Relaxed surfaces of Th3Na3Ba2F18 (Im-3m)

Miller indices refer to the conventional cell with roughly a = 11.7 Å. A slab's termination, or an adsorbate's site, needn't be the most stable one. Unless it was free, the lattice is the bulk crystal's, which may come from another functional.

A (211) slab (12 Ba, 108 F, 18 Na and 18 Th atoms), relaxed in r2SCAN with the first 64 atoms held:
156
Lattice="10.0853 0 0 0 16.4691 0 0 0 29.9422" pbc="T T F"
F 9.285 4.108 12.534
F 9.285 12.361 12.534
Ba 1.681 0 12.665
F 6.724 3.071 12.665
Na 1.681 4.117 12.665
Ba 1.681 8.235 12.665
F 4.34 8.235 12.654
F 9.107 8.235 12.676
Na 1.681 12.352 12.665
F 6.724 13.398 12.665
F 4.162 4.108 12.797
F 4.162 12.361 12.797
F 9.231 1.535 13.552
F 9.231 14.934 13.552
F 7.523 6.295 13.796
F 7.523 10.175 13.796
F 2.577 2.168 13.917
F 2.562 6.067 13.928
Na 5.043 6.176 13.854
Na 5.043 10.293 13.854
F 2.562 10.402 13.928
F 2.577 14.301 13.917
Th 4.877 2.261 13.971
Th 4.877 14.208 13.971
F 4.216 0 14.438
F 0 6.699 14.76
Th 8.239 8.235 14.809
F 0 9.77 14.76
F 5.939 8.235 14.916
F 0.978 4.127 15.048
F 5.746 4.108 15.037
Ba 8.404 4.117 15.042
F 0.978 12.342 15.048
F 5.746 12.361 15.037
Ba 8.404 12.352 15.042
F 0.784 0 15.168
Th 8.57 0 15.276
F 6.724 1.535 15.325
F 6.724 14.934 15.325
F 2.507 8.235 15.646
Th 1.846 5.974 16.114
Th 1.846 10.495 16.114
Na 1.681 2.059 16.231
F 4.162 2.168 16.157
F 4.146 6.067 16.168
F 4.146 10.402 16.168
F 4.162 14.301 16.157
Na 1.681 14.411 16.231
F 9.285 1.94 16.288
F 9.285 14.529 16.288
F 7.578 6.699 16.533
F 7.578 9.77 16.533
F 2.562 4.127 17.288
F 2.562 12.342 17.288
F 2.384 0 17.43
Ba 5.043 0 17.419
F 7.701 0 17.408
Na 5.043 4.117 17.419
F 0 5.164 17.419
Ba 5.043 8.235 17.419
F 0 11.305 17.419
Na 5.043 12.352 17.419
F 7.523 4.127 17.551
F 7.523 12.342 17.551
Ba 8.594 0 7.356
Ba 7.833 8.235 7.788
F 0.833 0 7.901
Na 8.685 4.046 8.077
F 3.472 5.282 8.137
F 3.472 11.187 8.137
Na 8.685 12.423 8.077
F 6.176 0 8.199
F 0.805 3.933 8.345
F 9.492 6.317 8.333
F 9.492 10.152 8.333
F 0.805 12.537 8.345
F 1.644 8.235 8.514
F 5.848 6.826 8.846
F 5.848 9.644 8.846
Na 1.572 1.793 9.083
F 3.983 1.917 9.092
F 8.987 1.943 9.1
Th 1.588 5.89 9.071
Th 1.588 10.579 9.071
F 8.987 14.526 9.1
F 3.983 14.553 9.092
Na 1.572 14.676 9.083
Th 4.854 0 10.025
Ba 5.014 4.169 10.123
Ba 5.014 12.301 10.123
F 2.529 0 10.205
F 6.439 1.851 10.227
F 7.839 4.208 10.222
F 7.839 12.261 10.222
F 6.439 14.618 10.227
F 3.295 6.901 10.429
F 7.623 8.235 10.41
F 3.295 9.568 10.429
F 2.397 4.362 10.529
F 2.397 12.107 10.529
Th 5.293 8.235 10.576
F 0.562 6.412 11.03
F 0.562 10.057 11.03
F 9.323 0 11.107
F 0.724 2.214 11.304
Th 8.51 2.226 11.349
Th 8.51 14.243 11.349
F 0.724 14.255 11.304
Na 8.35 6.151 11.588
F 5.927 6.255 11.564
F 5.927 10.215 11.564
Na 8.35 10.318 11.588
F 4.179 1.431 11.857
F 4.179 15.038 11.857
F 2.599 6.674 18.326
F 2.599 9.795 18.326
F 5.853 6.032 18.513
F 5.853 10.437 18.513
F 0.905 1.982 18.656
Na 8.513 1.994 18.656
F 0.905 14.487 18.656
Na 8.513 14.475 18.656
Th 8.168 5.933 18.807
Th 8.168 10.536 18.807
F 7.506 8.235 18.988
F 3.692 1.351 19.188
F 3.692 15.119 19.188
F 6.298 1.787 19.48
F 6.298 14.682 19.48
Th 1.659 0 19.568
F 4.425 3.996 19.604
F 4.425 12.473 19.604
F 9.139 4.046 19.732
F 9.139 12.423 19.732
F 9.537 0 19.766
Ba 1.648 4.181 19.889
Th 1.781 8.235 19.866
F 4.169 8.235 19.931
Ba 1.648 12.288 19.889
F 0.048 6.635 20.039
F 0.048 9.834 20.039
Na 4.871 6.102 20.619
Na 4.871 10.368 20.619
F 7.143 5.857 20.745
F 7.143 10.612 20.745
F 2.53 6.453 21.042
F 2.53 10.016 21.042
Th 4.778 2.279 21.093
Th 4.778 14.19 21.093
F 2.252 1.627 21.171
F 2.252 14.842 21.171
F 4.646 0 21.66
F 3.528 3.87 21.984
F 3.528 12.599 21.984
F 6.334 2.661 22.456
F 6.334 13.808 22.456

A (211) slab (12 Ba, 108 F, 18 Na and 18 Th atoms), relaxed in r2SCAN:
156
Lattice="10.0853 0 0 0 16.4691 0 0 0 30.0627" pbc="T T F"
F 5.11 6.296 6.556
F 3.625 8.73 7.412
F 7.693 13.581 7.382
F 7.19 2.839 7.563
F 8.619 0.092 7.834
F 7.411 9.283 7.8
Th 5.619 8.001 7.947
Ba 5.155 4.229 8.188
F 7.013 6.246 8.428
F 0.674 1.808 8.865
F 0.644 14.838 8.893
Th 8.568 2.003 9.136
F 1.097 6.098 9.081
F 0.971 10.409 9.118
Th 8.532 14.529 9.081
Na 8.88 10.338 9.215
F 4.444 6.559 9.268
F 4.303 1.847 9.449
Na 9.019 6.202 9.397
F 4.332 15.152 9.636
Ba 2.096 8.311 9.662
F 5.015 9.079 9.791
F 9.272 4.065 9.925
F 9.256 12.488 9.898
Ba 2.169 0.053 10.144
F 6.711 3.089 10.249
F 9.282 8.266 10.283
Na 1.686 12.094 10.357
F 6.789 13.63 10.361
Na 1.667 4.471 10.47
F 4.087 4.28 10.565
F 4.006 12.247 10.671
F 7.523 10.186 11.234
F 7.477 6.377 11.274
F 9.175 1.946 11.37
F 9.188 14.675 11.357
F 2.563 2.245 11.573
Th 4.838 2.37 11.648
F 2.559 6.42 11.643
F 2.543 10.093 11.636
Na 5.061 10.392 11.634
Th 4.811 14.123 11.569
F 2.525 14.381 11.568
Na 4.991 6.222 11.665
F 4.362 0.075 12.013
Th 8.247 8.291 12.354
F 9.946 6.613 12.455
F 5.908 8.273 12.479
F 9.944 9.943 12.5
F 0.822 0.083 12.556
F 1.041 4.243 12.635
F 1.071 12.319 12.596
Ba 8.47 12.392 12.608
F 5.786 4.193 12.671
Ba 8.446 4.19 12.671
F 5.851 12.376 12.686
Th 8.641 0.043 12.827
F 6.743 1.559 12.801
F 6.677 15.122 12.789
F 2.681 8.285 13.667
F 4.166 2.234 13.822
Th 1.826 6.093 13.786
F 4.146 6.064 13.831
Th 1.843 10.499 13.773
F 4.154 10.529 13.815
F 4.15 14.306 13.781
F 9.3 1.972 13.942
Na 1.647 2.102 13.872
Na 1.669 14.448 13.851
F 9.306 14.597 13.933
F 7.589 6.717 14.045
F 7.567 9.826 14.055
F 2.526 4.199 14.91
F 2.5 12.375 14.928
F 7.711 0.048 14.972
Na 5.043 4.201 15.031
F 0 5.187 15.031
Ba 5.043 8.305 15.031
F 0 11.35 15.031
Na 5.043 12.392 15.031
Ba 5.043 16.457 15.031
F 2.374 0.048 15.091
F 7.585 12.375 15.134
F 7.559 4.199 15.153
F 2.496 6.717 16.018
F 2.518 9.826 16.008
F 0.785 1.972 16.121
F 0.779 14.597 16.13
Na 8.439 2.102 16.191
F 5.92 2.234 16.241
F 5.939 6.064 16.232
F 5.931 10.529 16.248
Na 8.416 14.448 16.211
Th 8.259 6.093 16.276
Th 8.243 10.499 16.29
F 5.935 14.306 16.282
F 7.405 8.285 16.396
Th 1.444 0.043 17.235
F 3.342 1.559 17.262
F 3.409 15.122 17.274
Ba 1.639 4.19 17.391
F 4.299 4.193 17.391
F 9.044 4.243 17.428
F 4.235 12.376 17.377
F 9.263 0.083 17.507
F 9.014 12.319 17.467
Ba 1.616 12.392 17.454
F 0.139 6.613 17.608
F 4.177 8.273 17.584
F 0.142 9.943 17.563
Th 1.838 8.291 17.709
F 5.723 0.075 18.05
Th 5.247 2.37 18.415
Na 5.094 6.222 18.398
F 7.526 6.42 18.42
F 7.542 10.093 18.427
Na 5.024 10.392 18.429
F 7.522 2.245 18.489
Th 5.275 14.123 18.494
F 7.56 14.381 18.495
F 0.91 1.946 18.693
F 0.897 14.675 18.706
F 2.608 6.377 18.789
F 2.562 10.186 18.829
F 6.079 12.247 19.392
F 5.998 4.28 19.497
Na 8.419 4.471 19.593
Na 8.399 12.094 19.706
F 3.296 13.63 19.702
F 3.374 3.089 19.814
F 0.804 8.266 19.779
Ba 7.916 0.053 19.919
F 0.814 4.065 20.138
F 0.829 12.488 20.165
F 5.07 9.079 20.272
Ba 7.99 8.311 20.401
F 5.753 15.152 20.426
F 5.782 1.847 20.614
Na 1.066 6.202 20.666
F 5.642 6.559 20.795
Na 1.205 10.338 20.848
Th 1.518 2.003 20.927
F 9.114 10.409 20.944
F 8.989 6.098 20.982
Th 1.554 14.529 20.981
F 9.411 1.808 21.197
F 9.441 14.838 21.17
F 3.073 6.246 21.635
Ba 4.93 4.229 21.875
Th 4.466 8.001 22.116
F 1.466 0.092 22.229
F 2.674 9.283 22.262
F 2.895 2.839 22.5
F 6.46 8.73 22.65
F 2.392 13.581 22.68
F 4.975 6.296 23.507

A (100) slab (8 Ba, 72 F, 12 Na and 12 Th atoms), relaxed in r2SCAN with the first 36 atoms held:
104
Lattice="11.6454 0 0 0 11.6454 0 0 0 27.432" pbc="T T F"
Th 3.197 0 12.337
Th 8.448 0 12.337
F 2.171 2.171 12.337
F 9.474 2.171 12.337
Na 5.823 2.911 12.337
Th 0 3.197 12.337
Na 2.911 5.823 12.337
Na 8.734 5.823 12.337
Th 0 8.448 12.337
Na 5.823 8.734 12.337
F 2.171 9.474 12.337
F 9.474 9.474 12.337
F 4.437 1.372 13.709
F 7.208 1.372 13.709
F 1.372 4.437 13.709
F 10.274 4.437 13.709
F 4.451 4.451 13.723
F 7.195 4.451 13.723
F 1.372 7.208 13.709
F 4.451 7.195 13.723
F 7.195 7.195 13.723
F 10.274 7.208 13.709
F 4.437 10.274 13.709
F 7.208 10.274 13.709
F 2.171 0 14.509
F 9.474 0 14.509
F 0 2.171 14.509
F 0 9.474 14.509
Th 5.823 5.823 14.963
Na 5.823 0 15.249
Ba 2.911 2.911 15.249
Ba 8.734 2.911 15.249
Na 0 5.823 15.249
Ba 2.911 8.734 15.249
Ba 8.734 8.734 15.249
Th 0 0 15.535
F 1.465 1.465 8.049
F 10.181 1.465 8.049
F 1.465 10.181 8.049
F 10.181 10.181 8.049
F 5.823 3.753 8.728
F 3.753 5.823 8.728
F 7.893 5.823 8.728
F 5.823 7.893 8.728
Th 0 0 8.987
Ba 3.072 3.072 9.282
Ba 8.574 3.072 9.282
Ba 3.072 8.574 9.282
Ba 8.574 8.574 9.282
Na 5.823 0 9.768
Na 0 5.823 9.768
Th 5.823 5.823 9.793
F 2.071 0 10.301
F 9.575 0 10.301
F 0 2.071 10.301
F 0 9.575 10.301
F 4.416 1.396 10.912
F 7.229 1.396 10.912
F 1.396 4.416 10.912
F 10.25 4.416 10.912
F 1.396 7.229 10.912
F 10.25 7.229 10.912
F 4.416 10.25 10.912
F 7.229 10.25 10.912
F 4.429 4.429 11.06
F 7.216 4.429 11.06
F 4.429 7.216 11.06
F 7.216 7.216 11.06
F 5.823 3.791 16.194
F 3.791 5.823 16.194
F 7.855 5.823 16.194
F 5.823 7.855 16.194
F 4.456 1.431 16.763
F 7.189 1.431 16.763
F 1.431 4.456 16.763
F 10.215 4.456 16.763
F 1.431 7.189 16.763
F 10.215 7.189 16.763
F 4.456 10.215 16.763
F 7.189 10.215 16.763
F 1.377 1.377 16.88
F 10.269 1.377 16.88
F 1.377 10.269 16.88
F 10.269 10.269 16.88
Na 3.068 0 18.067
Na 8.578 0 18.067
Na 0 3.068 18.067
Na 0 8.578 18.067
Th 5.823 2.5 18.306
Th 2.5 5.823 18.306
Th 9.145 5.823 18.306
Th 5.823 9.145 18.306
F 4.302 4.302 18.551
F 7.344 4.302 18.551
F 4.302 7.344 18.551
F 7.344 7.344 18.551
F 4.263 1.481 19.413
F 7.382 1.481 19.413
F 1.481 4.263 19.413
F 10.165 4.263 19.413
F 1.481 7.382 19.413
F 10.165 7.382 19.413
F 4.263 10.165 19.413
F 7.382 10.165 19.413

A (110) slab (8 Ba, 72 F, 12 Na and 12 Th atoms), relaxed in r2SCAN with the first 42 atoms held:
104
Lattice="10.0853 0 0 -3.3618 9.5085 0 0 0 31.2322" pbc="T T F"
F 3.362 2.095 13.562
F 0.854 3.868 13.562
F 5.869 5.641 13.562
F 3.362 7.414 13.562
F 0.8 1.131 13.967
F 5.924 8.377 13.967
Na 8.404 1.189 14.085
Na -1.681 8.32 14.085
F 5.924 1.263 14.195
F 7.508 3.503 14.195
F -0.784 6.006 14.195
F 0.8 8.246 14.195
Th 5.208 3.449 14.288
Th 1.516 6.06 14.288
F 3.362 4.754 15.098
Na 5.043 0 16.144
Ba 1.681 2.377 16.144
F 4.34 2.383 16.135
F 5.924 4.623 16.135
Na -1.681 4.754 16.144
F 0.8 4.886 16.135
F 2.384 7.126 16.135
Ba 5.043 7.131 16.144
F 7.523 0.131 16.154
F 9.107 2.372 16.154
F -2.384 7.137 16.154
F -0.8 9.377 16.154
F 0 0 17.191
Th 8.239 1.305 18
Th -1.516 8.203 18
F 5.939 1.252 18.094
F 7.523 3.492 18.094
F -0.8 6.017 18.094
F 0.784 8.257 18.094
Na 5.043 3.566 18.203
Na 1.681 5.943 18.203
F 2.562 3.623 18.321
F 4.162 5.885 18.321
F 2.507 0.886 18.726
F 0 2.659 18.726
F 6.724 6.849 18.726
F 4.216 8.622 18.726
F 2.665 0.121 7.808
F -0.774 2.553 7.808
F 7.498 6.955 7.808
F 4.058 9.387 7.808
Ba 1.647 2.329 7.863
F 4.392 2.334 7.865
F 5.988 4.589 7.865
F 0.736 4.919 7.865
F 2.331 7.175 7.865
Ba 5.077 7.18 7.863
Na 5.043 0 7.997
Na -1.681 4.754 7.997
F 3.362 4.754 9.045
Na 8.363 1.218 9.333
Na -1.64 8.291 9.333
Th 5.276 3.401 9.616
Th 1.448 6.108 9.616
F 5.948 1.233 9.849
F 7.544 3.49 9.849
F -0.821 6.019 9.849
F 0.775 8.276 9.849
F 0.807 1.142 10.044
F 5.916 8.367 10.044
F 3.39 2.229 10.571
F 0.971 3.939 10.571
F 5.752 5.569 10.571
F 3.333 7.279 10.571
Ba 5.043 0 12.008
Th 1.473 2.084 12
F 5.755 3.062 12.004
Ba -1.681 4.754 12.008
F 0.968 6.447 12.004
Th 5.25 7.425 12
F 2.394 0.015 12.066
F -0.783 2.262 12.066
F 7.507 7.246 12.066
F 4.33 9.493 12.066
F 7.512 1.82 20.248
F 4.175 2.501 20.227
F 5.757 4.738 20.227
F 0.967 4.77 20.227
F 2.548 7.007 20.227
F -0.788 7.689 20.248
Ba 5.043 0 20.294
Th 1.863 2.635 20.274
Ba -1.681 4.754 20.294
Th 4.86 6.874 20.274
F 2.601 0.808 21.676
F -0.105 2.721 21.676
F 6.829 6.787 21.676
F 4.123 8.701 21.676
Na 5.036 3.57 22.095
F 2.588 3.66 22.103
F 4.136 5.849 22.103
Na 1.687 5.938 22.095
Th 8.305 1.259 22.344
Th -1.581 8.249 22.344
F 6.044 1.265 22.473
F 7.545 3.389 22.473
F -0.822 6.12 22.473
F 0.68 8.244 22.473
F 0 0 23.325

A (310) slab (12 Ba, 108 F, 18 Na and 18 Th atoms), relaxed in r2SCAN with the first 61 atoms held:
156
Lattice="11.6454 0 0 -5.8227 18.4131 0 0 0 27.6051" pbc="T T F"
F 1.385 2.815 11.583
F 10.26 2.815 11.583
F -2.171 10.361 11.695
F 2.171 10.361 11.695
F 5.823 6.429 11.945
Th 5.823 0.649 12.307
F -1.372 14.824 12.34
F 1.372 14.824 12.34
Na 0 0.921 12.397
Na 5.823 10.127 12.397
F 0 12.421 12.382
F -4.451 14.832 12.357
F 4.451 14.832 12.357
F -1.385 5.418 12.45
F 1.385 5.418 12.45
F 3.651 1.623 12.631
F 7.994 1.623 12.631
Th 0 10.037 12.669
F -4.451 17.435 13.225
F 4.451 17.435 13.225
F -1.372 17.452 13.216
F 1.372 17.452 13.216
Th 2.625 3.683 13.318
Th 9.02 3.683 13.318
Ba -2.911 12.889 13.318
Ba 2.911 12.889 13.318
F -1.372 8.343 13.411
F 1.372 8.343 13.411
F 4.451 8.326 13.42
F 7.195 8.326 13.42
F 3.651 5.743 14.005
F 7.994 5.743 14.005
Th 5.823 15.742 13.967
F 1.385 1.947 14.185
F 10.26 1.947 14.185
Na 0 6.445 14.239
Na 0 15.651 14.239
Th 5.823 6.716 14.329
F -1.372 10.946 14.279
F 1.372 10.946 14.279
F 4.451 10.955 14.296
F 7.195 10.955 14.296
F 5.823 13.357 14.254
F 5.823 0.936 14.691
F -3.651 15.417 14.94
F 3.651 15.417 14.94
F -1.385 4.55 15.053
F 1.385 4.55 15.053
Ba 2.911 0 15.159
Ba 8.734 0 15.159
Na -2.911 9.207 15.159
Na 2.911 9.207 15.159
F -1.385 13.863 15.265
F 1.385 13.863 15.265
F 3.651 2.996 15.378
F 7.994 2.996 15.378
F 5.823 17.477 15.627
F 4.451 7.459 16.023
F 7.195 7.459 16.023
Th 5.823 11.697 15.989
F 5.823 5.056 16.065
F 1.853 0.038 7.948
F 9.793 0.038 7.948
F 4.285 9.94 8.01
F 7.361 9.94 8.01
F 4.382 3.672 8.713
F 7.264 3.672 8.713
F 4.295 12.732 8.819
F 7.351 12.732 8.819
Th 0 7.996 8.88
Na 5.823 8.366 8.856
F 0 1.693 9.142
Na 0 17.271 9.122
Th 5.823 17.688 9.057
F -2.085 8.796 9.261
F 2.085 8.796 9.261
F -1.279 6.287 9.507
F 1.279 6.287 9.507
F 4.513 6.458 9.484
F 7.132 6.458 9.484
Ba 2.76 1.857 9.598
Ba 8.886 1.857 9.598
Th -3.299 11.002 9.629
Th 3.299 11.002 9.629
F -4.501 15.948 9.578
F 4.501 15.948 9.578
F -1.326 15.606 9.7
F 1.326 15.606 9.7
Th 5.823 4.692 10.127
Na 5.823 14.038 10.071
F -1.947 12.827 10.458
F 1.947 12.827 10.458
F -1.381 18.37 10.511
F 1.381 18.37 10.511
F 5.823 2.321 10.62
F 4.477 9.298 10.603
F 7.168 9.298 10.603
Th 0 14.11 10.68
F -4.426 18.375 10.745
F 4.426 18.375 10.745
Na 0 4.664 10.818
F 0 8.15 11.101
F 3.664 4.44 11.271
F 7.981 4.44 11.271
F 4.431 11.856 11.392
F 7.215 11.856 11.392
Na -3.024 16.52 11.352
Na 3.024 16.52 11.352
Ba 3.015 7.286 11.477
Ba 8.63 7.286 11.477
Na 0 11.984 15.875
F -1.378 7.573 16.039
F 1.378 7.573 16.039
F -1.341 16.454 16.001
F 1.341 16.454 16.001
Na 0 2.889 16.326
F -3.695 12.705 16.305
F 3.695 12.705 16.305
Th 5.823 2.712 16.398
F 4.367 10.007 16.816
F 7.278 10.007 16.816
F -1.371 10.268 16.806
F 1.371 10.268 16.806
F 1.325 1.025 16.959
F 10.32 1.025 16.959
Th -2.615 14.847 17.004
Th 2.615 14.847 17.004
Ba 2.63 5.503 17.136
Ba 9.016 5.503 17.136
F 4.466 0.95 17.195
F 7.179 0.95 17.195
F -3.739 16.871 17.309
F 3.739 16.871 17.309
Na 5.823 8.452 17.388
Th 0 8.524 17.646
Na 0 17.395 17.705
F 1.51 3.601 17.923
F 10.136 3.601 17.923
F 4.405 3.586 17.961
F 7.241 3.586 17.961
Th 5.823 17.916 18.02
F 0 6.353 18.174
F -1.78 13.08 18.184
F 1.78 13.08 18.184
F 5.823 11.499 18.358
Na 2.728 1.916 18.484
Na 8.918 1.916 18.484
F -1.5 15.826 18.579
F 1.5 15.826 18.579
F -2.145 8.373 18.673
F 2.145 8.373 18.673
Ba -2.85 10.903 18.695
Ba 2.85 10.903 18.695
F 0 10.189 19.263
F 1.456 0.223 19.491
F 10.189 0.223 19.491
